Relaxed structures: InCoF6

In InCoF6, one In atom in 4 was replaced by Zn or Pb. All runs used one cell of 32 atoms, in which the atoms and the lattice relaxed.

InCoF6 (R-3), spin-polarized, relaxed in r2SCAN+rVV10 (our DFT code):
{"group": "R-3", "cell": {"a": 4.985, "c": 13.931}, "sites": [["Co", "3a", 0, 0, 0], ["F", "18f", 0.0086, 0.6936, 0.0798], ["In", "3b", 0, 0, 0.5]]}

InCoF6 (R-3), spin-polarized, relaxed in LDA (SIESTA):
{"group": "R-3", "cell": {"a": 4.85, "c": 13.835}, "sites": [["Co", "3a", 0, 0, 0], ["F", "18f", 0.0084, 0.3548, 0.587], ["In", "3b", 0, 0, 0.5]]}

Zn substituting for In in InCoF6 (R-3), 1 in 4, spin-polarized, relaxed in r2SCAN (our DFT code):
{"group": "R-3", "cell": {"a": 10.155, "c": 13.809}, "sites": [["Co", "3a", 0, 0, 0], ["Co", "9e", 0, 0.5, 0], ["F", "18f", 0.0004, 0.3189, 0.741], ["F", "18f", 0.0065, 0.1544, 0.9207], ["F", "18f", 0.0113, 0.1864, 0.2495], ["F", "18f", 0.0362, 0.8576, 0.4145], ["In", "9d", 0, 0.5, 0.5], ["Zn", "3b", 0, 0, 0.5]]}

Zn substituting for In in InCoF6 (R-3), 1 in 4, spin-polarized, relaxed in PBEsol (our DFT code):
{"group": "R-3", "cell": {"a": 10.317, "c": 13.755}, "sites": [["Co", "3a", 0, 0, 0], ["Co", "9e", 0, 0.5, 0], ["F", "18f", 0.0009, 0.3147, 0.7396], ["F", "18f", 0.011, 0.1557, 0.9198], ["F", "18f", 0.0127, 0.1914, 0.2489], ["F", "18f", 0.0412, 0.8633, 0.4148], ["In", "9d", 0, 0.5, 0.5], ["Zn", "3b", 0, 0, 0.5]]}

Zn substituting for In in InCoF6 (R-3), 1 in 4, spin-polarized, relaxed in r2SCAN+rVV10 (our DFT code):
{"group": "R-3", "cell": {"a": 9.921, "c": 13.83}, "sites": [["Co", "3a", 0, 0, 0], ["Co", "9e", 0, 0.5, 0], ["F", "18f", 0.0004, 0.8458, 0.0793], ["F", "18f", 0.0008, 0.6742, 0.2582], ["F", "18f", 0.0111, 0.1788, 0.2503], ["F", "18f", 0.028, 0.8492, 0.4146], ["In", "9d", 0, 0.5, 0.5], ["Zn", "3b", 0, 0, 0.5]]}

Zn substituting for In in InCoF6 (R-3), 1 in 4, spin-polarized, relaxed in HSE06 (our DFT code):
{"group": "R-3", "cell": {"a": 10.641, "c": 13.724}, "sites": [["Co", "3a", 0, 0, 0], ["Co", "9e", 0, 0.5, 0], ["F", "18f", 0.008, 0.3046, 0.7378], ["F", "18f", 0.0119, 0.2044, 0.2442], ["F", "18f", 0.0179, 0.1492, 0.923], ["F", "18f", 0.0582, 0.8791, 0.4137], ["In", "9d", 0, 0.5, 0.5], ["Zn", "3b", 0, 0, 0.5]]}

Zn substituting for In in InCoF6 (R-3), 1 in 4, spin-polarized, relaxed in LDA (SIESTA):
{"group": "R-3", "cell": {"a": 9.639, "c": 13.668}, "sites": [["Co", "3a", 0, 0, 0], ["Co", "9e", 0, 0.5, 0], ["F", "18f", 0.0009, 0.6712, 0.5921], ["F", "18f", 0.0111, 0.846, 0.0804], ["F", "18f", 0.013, 0.1694, 0.2522], ["F", "18f", 0.019, 0.8394, 0.4155], ["In", "9d", 0, 0.5, 0.5], ["Zn", "3b", 0, 0, 0.5]]}

Pb substituting for In in InCoF6 (R-3), 1 in 4, spin-polarized, relaxed in r2SCAN (our DFT code):
{"group": "R-3", "cell": {"a": 10.211, "c": 14.074}, "sites": [["Co", "3a", 0, 0, 0], ["Co", "9e", 0, 0.5, 0], ["F", "18f", 0.0083, 0.1884, 0.2541], ["F", "18f", 0.0093, 0.8387, 0.4134], ["F", "18f", 0.0111, 0.6521, 0.9172], ["F", "18f", 0.0154, 0.1612, 0.9201], ["In", "9d", 0, 0.5, 0.5], ["Pb", "3b", 0, 0, 0.5]]}

Pb substituting for In in InCoF6 (R-3), 1 in 4, spin-polarized, relaxed in PBEsol (our DFT code):
{"group": "R-3", "cell": {"a": 10.389, "c": 13.958}, "sites": [["Co", "3a", 0, 0, 0], ["Co", "9e", 0, 0.5, 0], ["F", "18f", 0.0073, 0.1925, 0.2557], ["F", "18f", 0.0138, 0.6951, 0.2491], ["F", "18f", 0.0147, 0.8414, 0.4116], ["F", "18f", 0.0191, 0.1591, 0.9199], ["In", "9d", 0, 0.5, 0.5], ["Pb", "3b", 0, 0, 0.5]]}

Pb substituting for In in InCoF6 (R-3), 1 in 4, spin-polarized, relaxed in r2SCAN+rVV10 (our DFT code):
{"group": "R-3", "cell": {"a": 9.983, "c": 14.057}, "sites": [["Co", "3a", 0, 0, 0], ["Co", "9e", 0, 0.5, 0], ["F", "18f", 0.0022, 0.8322, 0.4129], ["F", "18f", 0.0036, 0.6532, 0.9167], ["F", "18f", 0.0069, 0.1603, 0.9197], ["F", "18f", 0.0104, 0.1824, 0.2546], ["In", "9d", 0, 0.5, 0.5], ["Pb", "3b", 0, 0, 0.5]]}

Pb substituting for In in InCoF6 (R-3), 1 in 4, spin-polarized, relaxed in LDA (SIESTA):
{"group": "R-3", "cell": {"a": 9.726, "c": 13.992}, "sites": [["Co", "3a", 0, 0, 0], ["Co", "9e", 0, 0.5, 0], ["F", "18f", 0.0017, 0.1825, 0.5934], ["F", "18f", 0.003, 0.8426, 0.079], ["F", "18f", 0.0084, 0.3236, 0.4186], ["F", "18f", 0.0087, 0.1714, 0.2549], ["In", "9d", 0, 0.5, 0.5], ["Pb", "3b", 0, 0, 0.5]]}
